Relaxed surfaces of Ag2HgSnTe4 (I-4)

Miller indices refer to the conventional cell with roughly a = 6.5 Å, c = 12.8 Å. A slab's termination, or an adsorbate's site, needn't be the most stable one. Unless it was free, the lattice is the bulk crystal's, which may come from another functional.

A (101) slab with O added as an adsorbate (4 Ag, 2 Hg, 1 O, 2 Sn and 8 Te atoms), relaxed in r2SCAN+rVV10 with the first 11 atoms held:
17
Lattice="6.4592 0 0 -3.2296 7.1633 0 0 0 25.2346" pbc="T T F"
Te 1.028 4.968 6.382
Ag 3.107 6.418 7.107
Ag 2.831 3.516 7.741
Te 1.752 0.851 8.058
Sn -0.026 5.749 8.839
Te 4.814 3.571 9.531
Hg 0 1.398 10.274
Te 1.586 6.386 11.019
Ag 3.23 4.251 11.715
Te 1.645 2.09 12.464
Ag 0 7.105 13.157
O -0.013 1.886 13.501
Te -1.878 5.171 13.949
Sn -0.736 2.867 15.077
Hg 2.224 5.716 15.389
Te 3.992 0.832 15.776
Te 1.286 3.471 16.76

A (101) slab with O added as an adsorbate (4 Ag, 2 Hg, 1 O, 2 Sn and 8 Te atoms), relaxed in r2SCAN+rVV10 with the first 11 atoms held:
17
Lattice="6.4592 0 0 -3.2296 7.1633 0 0 0 25.2346" pbc="T T F"
Te 1.535 3.291 6.007
Te 4.647 0.695 7.305
Hg 2.668 5.408 7.327
Sn -0.061 2.681 8.115
Te -1.551 4.921 8.939
Ag 0 7.105 9.578
Te 1.645 2.09 10.27
Ag 3.23 4.251 11.019
Te 1.586 6.386 11.715
Hg 0 1.398 12.46
Te 4.814 3.571 13.203
Sn -0.182 5.864 13.819
Te 1.648 0.933 14.694
Ag 2.975 3.45 15.128
O 0.191 5.64 15.772
Ag 3.535 6.199 16.007
Te 1.521 4.761 16.943

A (101) slab with O added as an adsorbate (4 Ag, 2 Hg, 1 O, 2 Sn and 8 Te atoms), relaxed in r2SCAN+rVV10 with the first 11 atoms held:
17
Lattice="6.4592 0 0 -3.2296 7.1633 0 0 0 25.2346" pbc="T T F"
Te 1.028 4.968 6.382
Ag 3.107 6.418 7.107
Ag 2.831 3.516 7.741
Te 1.752 0.851 8.058
Sn -0.026 5.749 8.839
Te 4.814 3.571 9.531
Hg 0 1.398 10.274
Te 1.586 6.386 11.019
Ag 3.23 4.251 11.715
Te 1.645 2.09 12.464
Ag 0 7.105 13.157
Te -1.463 4.855 13.679
Sn -0.132 2.556 14.626
Hg 2.966 5.319 15.392
Te 4.588 0.571 15.509
O -0.177 5.606 16.586
Te 0.926 4.128 16.849

A (101) slab (4 Ag, 2 Hg, 2 Sn and 8 Te atoms), relaxed in r2SCAN+rVV10 with the first 11 atoms held:
16
Lattice="6.4592 0 0 -3.2296 7.1633 0 0 0 25.2346" pbc="T T F"
Te 1.028 4.968 6.382
Ag 3.107 6.418 7.107
Ag 2.831 3.516 7.741
Te 1.752 0.851 8.058
Sn -0.026 5.749 8.839
Te 4.814 3.571 9.531
Hg 0 1.398 10.274
Te 1.586 6.386 11.019
Ag 3.23 4.251 11.715
Te 1.645 2.09 12.464
Ag 0 7.105 13.157
Te -1.548 4.92 13.793
Sn -0.059 2.68 14.617
Te 4.65 0.694 15.425
Hg 2.68 5.413 15.404
Te 1.535 3.297 16.726

A (101) slab with S added as an adsorbate (4 Ag, 2 Hg, 1 S, 2 Sn and 8 Te atoms), relaxed in r2SCAN+rVV10 with the first 11 atoms held:
17
Lattice="6.4592 0 0 -3.2296 7.1633 0 0 0 25.2346" pbc="T T F"
Te 1.535 3.291 6.007
Te 4.647 0.695 7.305
Hg 2.668 5.408 7.327
Sn -0.061 2.681 8.115
Te -1.551 4.921 8.939
Ag 0 7.105 9.578
Te 1.645 2.09 10.27
Ag 3.23 4.251 11.019
Te 1.586 6.386 11.715
Hg 0 1.398 12.46
Te 4.814 3.571 13.203
Sn -0.09 5.816 13.841
Te 1.449 0.654 14.818
Ag 3.042 2.897 15.139
Te 0.846 5.88 16.515
Ag -1.823 5.181 16.605
S 2.476 4.213 17.189

A (101) slab with S added as an adsorbate (4 Ag, 2 Hg, 1 S, 2 Sn and 8 Te atoms), relaxed in r2SCAN+rVV10 with the first 11 atoms held:
17
Lattice="6.4592 0 0 -3.2296 7.1633 0 0 0 25.2346" pbc="T T F"
Te 1.535 3.291 6.007
Te 4.647 0.695 7.305
Hg 2.668 5.408 7.327
Sn -0.061 2.681 8.115
Te -1.551 4.921 8.939
Ag 0 7.105 9.578
Te 1.645 2.09 10.27
Ag 3.23 4.251 11.019
Te 1.586 6.386 11.715
Hg 0 1.398 12.46
Te 4.814 3.571 13.203
Sn -0.092 5.922 13.915
Te 1.555 0.915 14.709
Ag 5.428 0.388 15.536
S 4.88 2.851 15.509
Ag 2.503 3.428 15.63
Te 0.906 5.363 16.397

A (101) slab with S added as an adsorbate (4 Ag, 2 Hg, 1 S, 2 Sn and 8 Te atoms), relaxed in r2SCAN+rVV10 with the first 11 atoms held:
17
Lattice="6.4592 0 0 -3.2296 7.1633 0 0 0 25.2346" pbc="T T F"
Te 1.028 4.968 6.382
Ag 3.107 6.418 7.107
Ag 2.831 3.516 7.741
Te 1.752 0.851 8.058
Sn -0.026 5.749 8.839
Te 4.814 3.571 9.531
Hg 0 1.398 10.274
Te 1.586 6.386 11.019
Ag 3.23 4.251 11.715
Te 1.645 2.09 12.464
Ag 0 7.105 13.157
Te -1.614 4.957 13.686
Sn -0.12 2.814 14.568
Te 4.918 0.56 15.392
Hg -2.647 6.133 16.145
Te 0.827 4.186 16.849
S -1.308 4.794 17.717

A (101) slab with S added as an adsorbate (4 Ag, 2 Hg, 1 S, 2 Sn and 8 Te atoms), relaxed in r2SCAN+rVV10 with the first 11 atoms held:
17
Lattice="6.4592 0 0 -3.2296 7.1633 0 0 0 25.2346" pbc="T T F"
Te 1.028 4.968 6.382
Ag 3.107 6.418 7.107
Ag 2.831 3.516 7.741
Te 1.752 0.851 8.058
Sn -0.026 5.749 8.839
Te 4.814 3.571 9.531
Hg 0 1.398 10.274
Te 1.586 6.386 11.019
Ag 3.23 4.251 11.715
Te 1.645 2.09 12.464
Ag 0 7.105 13.157
Te -1.593 4.921 13.799
Sn -0.196 2.594 14.53
Te 4.598 0.58 15.478
Hg 2.655 5.232 15.458
Te 1.115 3.325 16.936
S 1.885 1.191 17.307
